Relaxed structures: P3121 AlAsO4(0001) on Pnma LaBO3(100)

4 cells of AlAsO4(0001) on 2 of LaBO3(100), with [11-20] along [011]; the film is strained by +3.0% and −4.1% in the plane and +0.5% along its normal. The learned potential PET-MAD placed the film on the substrate, for up to three pairs of terminations. DFT then relaxed up to 6 Å on each side of the interface, with the rest of the substrate held and the rest of the film rigid, and the same atoms of each slab alone.

The strained slab of P3121 AlAsO4(0001) alone (20 Al, 20 As and 80 O atoms), relaxed in r2SCAN+rVV10:
120
Lattice="5.1083 8.2355 0 -5.1083 8.2355 0 0 0 32" pbc="T T F"
O 3.115 10.127 7.082
O 0.556 14.8 7.17
O 2.246 4.661 7.64
O -1.937 8.485 7.647
O -0.576 4.575 7.65
Al -1.877 3.513 7.864
Al -3.592 7.971 7.857
O 1.679 12.469 7.993
O 0.333 0.972 8.104
As 3.791 9.308 8.4
As 0.905 4.877 8.508
As 0.773 13.765 8.497
As -0.957 9.1 8.923
O 0.685 8.862 8.968
O -1.23 10.756 8.968
O 0.627 6.401 9.162
O 3.197 7.986 9.172
O -3.496 6.858 9.3
O -1.511 2.521 9.403
O -0.247 13.227 9.674
O 0.801 3.949 9.945
Al 1.641 7.492 10.063
O -1.717 8.543 10.341
Al -0.718 11.646 10.378
Al -0.377 3.017 10.728
Al -2.736 7.268 10.868
O 0.489 1.558 11.078
O -1.972 5.738 11.118
O 2.819 6.422 11.152
O 0.437 10.657 11.294
O 0.93 8.013 11.613
O -1.752 12.042 11.694
O -1.468 3.37 12.072
O -3.974 7.494 12.096
As 2.861 5.268 12.35
As 0.343 9.363 12.373
As 0.407 0.721 12.522
As -2.141 4.84 12.526
O 1.347 4.845 12.946
O -1.208 8.963 12.946
O 3.901 8.963 12.946
O 1.347 13.08 12.946
O -1.259 5.587 13.72
O -3.813 9.704 13.72
O 1.295 9.704 13.72
O -1.259 13.822 13.72
Al 0.384 5.421 14.286
Al -2.171 9.539 14.286
Al 2.938 9.539 14.286
Al 0.384 13.657 14.286
O -1.583 2.84 14.872
O -4.137 6.958 14.872
O 0.972 6.958 14.872
O -1.583 11.076 14.872
O 0.516 4.331 15.66
O -2.038 8.449 15.66
O 3.07 8.449 15.66
O 0.516 12.567 15.66
As -0.552 3.146 16.176
As -3.106 7.263 16.176
As 2.002 7.263 16.176
As -0.552 11.381 16.176
O 0.36 1.812 16.62
O -2.194 5.93 16.62
O 2.914 5.93 16.62
O 0.36 10.048 16.62
O -1.428 3.545 17.56
O -3.982 7.663 17.56
O 1.126 7.663 17.56
O -1.428 11.781 17.56
Al 0.358 0.893 18.108
Al -2.196 5.011 18.108
Al 2.912 5.011 18.108
Al 0.358 9.129 18.108
O 1.275 4.723 18.671
O -1.279 8.841 18.671
O 3.829 8.841 18.671
O 1.275 12.958 18.671
O -1.194 5.759 19.354
O -3.748 9.876 19.354
O 1.36 9.876 19.354
O -1.194 13.994 19.354
As 0.365 5.435 19.895
As -2.189 9.553 19.895
As 2.919 9.553 19.895
As 0.365 13.671 19.895
O -4.064 6.899 20.342
O 1.041 6.902 20.342
O -1.511 2.777 20.379
O -1.516 11.013 20.381
O 0.367 4.47 21.291
O -2.123 8.643 21.289
O 2.98 8.634 21.282
O 0.363 12.709 21.295
Al -3.067 7.278 21.714
Al 2.037 7.272 21.714
Al -0.69 3.164 21.892
Al -0.695 11.402 21.892
O -1.959 6.099 22.322
O 3.144 6.084 22.312
O 0.154 1.835 22.624
O 0.137 10.063 22.621
O -1.867 3.593 23.137
O -4.044 7.65 23.121
O 1.045 7.643 23.106
O -1.87 11.836 23.137
As -2.274 5.112 23.682
As 2.817 5.111 23.681
As 0.703 9.245 23.99
As -4.4 9.252 23.992
O 1.255 5.237 24.267
Al 0.133 6.642 24.346
O 1.271 13.491 24.275
Al 0.136 14.885 24.346
O -3.191 9.931 24.8
O 1.898 9.939 24.79
O -1.238 13.932 24.85
O -1.245 5.693 24.866
O -0.359 8.262 24.929
O 4.744 8.274 24.919
